Relaxed crystal structures

HfSn2S4 (Pnma), relaxed in r2SCAN+rVV10:
{"group": "Pnma", "cell": {"a": 12.137, "b": 3.775, "c": 14.47}, "sites": [["Hf", "4c", 0.3163, 0.25, 0.3419], ["Sn", "4c", 0.163, 0.25, 0.0693], ["Sn", "4c", 0.0209, 0.75, 0.395], ["S", "4c", 0.1925, 0.75, 0.2799], ["S", "4c", 0.4174, 0.25, 0.1891], ["S", "4c", 0.2145, 0.25, 0.4934], ["S", "4c", 0.4392, 0.75, 0.4046]]}

HfSnGeS4 (Pnma), relaxed in r2SCAN+rVV10:
{"group": "Pnma", "cell": {"a": 11.641, "b": 3.71, "c": 14.572}, "sites": [["Hf", "4c", 0.3133, 0.25, 0.3385], ["Sn", "4c", 0.177, 0.25, 0.0641], ["Ge", "4c", 0.0226, 0.75, 0.3844], ["S", "4c", 0.1823, 0.75, 0.2744], ["S", "4c", 0.4169, 0.25, 0.1837], ["S", "4c", 0.1986, 0.25, 0.4841], ["S", "4c", 0.4399, 0.75, 0.4019]]}

SrHfSnS4 (Pnma), relaxed in r2SCAN+rVV10:
{"group": "Pnma", "cell": {"a": 11.711, "b": 3.841, "c": 14.351}, "sites": [["Hf", "4c", 0.3273, 0.25, 0.3471], ["Sr", "4c", 0.1628, 0.25, 0.1051], ["Sn", "4c", 0.0262, 0.75, 0.4018], ["S", "4c", 0.1972, 0.75, 0.2771], ["S", "4c", 0.4177, 0.25, 0.1844], ["S", "4c", 0.2159, 0.25, 0.4882], ["S", "4c", 0.4557, 0.75, 0.3996]]}

HfSn2S4 (Pbam), relaxed in r2SCAN+rVV10:
{"group": "Pbam", "cell": {"a": 8.348, "b": 11.678, "c": 3.758}, "sites": [["Hf", "2a", 0, 0, 0], ["Sn", "4h", 0.0164, 0.2797, 0.5], ["S", "4h", 0.175, 0.0812, 0.5], ["S", "4g", 0.3417, 0.3147, 0]]}

HfSn2SeS3 (Pnma), relaxed in r2SCAN+rVV10:
{"group": "Pnma", "cell": {"a": 12.44, "b": 3.803, "c": 14.46}, "sites": [["Hf", "4c", 0.3201, 0.25, 0.3444], ["Sn", "4c", 0.1532, 0.25, 0.0763], ["Sn", "4c", 0.0266, 0.75, 0.3891], ["S", "4c", 0.2023, 0.75, 0.2807], ["S", "4c", 0.4351, 0.25, 0.2015], ["Se", "4c", 0.2113, 0.25, 0.5032], ["S", "4c", 0.4376, 0.75, 0.4099]]}

HfSnGeS4 (Pnma), relaxed in r2SCAN+rVV10:
{"group": "Pnma", "cell": {"a": 12.19, "b": 3.713, "c": 14.352}, "sites": [["Hf", "4c", 0.3167, 0.25, 0.34], ["Ge", "4c", 0.1574, 0.25, 0.0515], ["Sn", "4c", 0.0244, 0.75, 0.3954], ["S", "4c", 0.1934, 0.75, 0.2784], ["S", "4c", 0.4218, 0.25, 0.1892], ["S", "4c", 0.2243, 0.25, 0.4978], ["S", "4c", 0.4412, 0.75, 0.4051]]}

HfSn2S4 (Pnma), relaxed in r2SCANh:
{"group": "Pnma", "cell": {"a": 12.306, "b": 3.783, "c": 14.73}, "sites": [["Hf", "4c", 0.3149, 0.25, 0.3425], ["Sn", "4c", 0.1651, 0.25, 0.0639], ["Sn", "4c", 0.0198, 0.75, 0.3899], ["S", "4c", 0.1938, 0.75, 0.2815], ["S", "4c", 0.4187, 0.25, 0.1927], ["S", "4c", 0.2144, 0.25, 0.4917], ["S", "4c", 0.4361, 0.75, 0.4046]]}

HfSn2S4 (Pnma), relaxed in r2SCAN+rVV10:
{"group": "Pnma", "cell": {"a": 12.285, "b": 3.721, "c": 14.494}, "sites": [["Hf", "4c", 0.0401, 0.25, 0.3928], ["Sn", "4c", 0.0994, 0.25, 0.917], ["Sn", "4c", 0.2725, 0.25, 0.6737], ["S", "4c", 0.3779, 0.25, -0.0055], ["S", "4c", 0.2175, 0.25, 0.3012], ["S", "4c", 0.048, 0.25, 0.0985], ["S", "4c", 0.0466, 0.25, 0.7004]]}

HfSn2S4 (C2/m), relaxed in r2SCAN+rVV10:
{"group": "C2/m", "cell": {"a": 12.788, "b": 3.721, "c": 8.845, "beta": 116.72}, "sites": [["Hf", "2a", 0, 0, 0], ["Sn", "4i", 0.7741, 0, 0.2791], ["S", "4i", 0.1431, 0, 0.3131], ["S", "4i", 0.6197, 0, 0.954]]}
